Relaxed structures: Sb(0001) on HfO2(100) (polar orthorhombic hafnia structure)

The metal film is strained to fit the substrate, and the learned potential PET-MAD placed it. DFT then relaxed the substrate's upper half and the film's two nearest planes, with the rest of the film rigid.

The substrate's slab alone (32 Hf and 64 O atoms), relaxed in r2SCAN+rVV10:
96
Lattice="5.0179 5.0449 0 -10.0359 10.0897 0 0 0 32.5789" pbc="T T F"
O 0.029 1.264 5.5
O -4.989 6.309 5.5
O 0.029 6.309 5.5
O -4.989 11.354 5.5
O -2.546 3.974 5.725
O 2.472 3.974 5.725
O -7.564 9.019 5.725
O -2.546 9.019 5.725
Hf 1.205 2.541 6.446
Hf -3.812 7.586 6.446
Hf 1.205 7.586 6.446
Hf -3.812 12.631 6.446
Hf -1.207 5.145 6.627
Hf 3.811 5.145 6.627
Hf -6.225 10.19 6.627
Hf -1.207 10.19 6.627
O -2.273 6.712 7.285
O 2.745 6.712 7.285
O -7.291 11.757 7.285
O -2.273 11.757 7.285
O 0.121 3.818 7.59
O -4.897 8.863 7.59
O 0.121 8.863 7.59
O -4.897 13.908 7.59
O 0.131 1.307 8.073
O -4.887 6.352 8.073
O 0.131 6.352 8.073
O -4.887 11.396 8.073
O -2.229 4.288 8.456
O 2.789 4.288 8.456
O -7.247 9.333 8.456
O -2.229 9.333 8.456
Hf -1.204 2.564 9.026
Hf -6.222 7.609 9.026
Hf -1.204 7.609 9.026
Hf -6.222 12.653 9.026
Hf -3.864 5.08 9.335
Hf 1.154 5.08 9.335
Hf -8.882 10.125 9.335
Hf -3.864 10.125 9.335
O -2.871 6.874 9.875
O 2.147 6.874 9.875
O -7.889 11.919 9.875
O -2.871 11.919 9.875
O -0.204 3.781 10.414
O -5.222 8.826 10.414
O -0.204 8.826 10.414
O -5.222 13.871 10.414
O -0.204 1.259 10.576
O -5.222 6.303 10.576
O -0.204 6.303 10.576
O -5.222 11.348 10.576
O -2.855 4.322 11.085
O 2.162 4.322 11.085
O -7.874 9.367 11.085
O -2.856 9.367 11.085
Hf 1.156 2.553 11.652
Hf -3.862 7.598 11.652
Hf 1.156 7.598 11.652
Hf -3.862 12.642 11.652
Hf -1.206 5.077 11.956
Hf 3.812 5.077 11.956
Hf -6.224 10.121 11.956
Hf -1.206 10.121 11.956
O -2.235 6.794 12.531
O 2.783 6.794 12.531
O -7.253 11.838 12.531
O -2.235 11.838 12.531
O 0.133 3.827 12.91
O -4.885 8.872 12.91
O 0.133 8.872 12.91
O -4.885 13.917 12.91
O 0.118 1.291 13.398
O -4.899 6.336 13.398
O 0.119 6.336 13.398
O -4.899 11.381 13.398
O -2.277 4.177 13.69
O 2.741 4.177 13.69
O -7.295 9.222 13.69
O -2.277 9.222 13.69
Hf -1.208 2.615 14.357
Hf -6.226 7.66 14.357
Hf -1.208 7.66 14.357
Hf -6.226 12.704 14.357
Hf -3.812 5.057 14.535
Hf 1.206 5.057 14.535
Hf -8.83 10.101 14.535
Hf -3.812 10.101 14.535
O -2.543 6.487 15.259
O 2.475 6.487 15.259
O -7.561 11.532 15.259
O -2.543 11.532 15.259
O 0.027 3.782 15.482
O -4.991 8.827 15.482
O 0.027 8.827 15.482
O -4.991 13.872 15.482

The strained film alone (36 Sb atoms), relaxed in r2SCAN+rVV10:
36
Lattice="5.0179 5.0449 0 -10.0359 10.0897 0 0 0 32.5789" pbc="T T F"
Sb -1.247 5.097 17.666
Sb 2.934 5.938 17.666
Sb -4.593 8.46 17.666
Sb -0.411 9.301 17.666
Sb -7.938 11.823 17.666
Sb -3.756 12.664 17.666
Sb -2.99 3.341 19.118
Sb 1.192 4.182 19.118
Sb -6.335 6.704 19.118
Sb -2.154 7.545 19.118
Sb -9.681 10.068 19.118
Sb -5.499 10.908 19.118
Sb -0.621 2.346 21.482
Sb -3.966 5.709 21.482
Sb 0.215 6.55 21.482
Sb -7.312 9.072 21.482
Sb -3.13 9.913 21.482
Sb -6.475 13.276 21.482
Sb -1.457 4.868 22.992
Sb 2.724 5.709 22.992
Sb -4.803 8.232 22.992
Sb -0.621 9.072 22.992
Sb -8.148 11.595 22.992
Sb -3.966 12.436 22.992
Sb -3.13 3.187 25.263
Sb 1.052 4.028 25.263
Sb -6.475 6.55 25.263
Sb -2.294 7.391 25.263
Sb -9.821 9.913 25.263
Sb -5.639 10.754 25.263
Sb -0.621 2.346 26.773
Sb -3.966 5.709 26.773
Sb 0.215 6.55 26.773
Sb -7.312 9.072 26.773
Sb -3.13 9.913 26.773
Sb -6.475 13.276 26.773
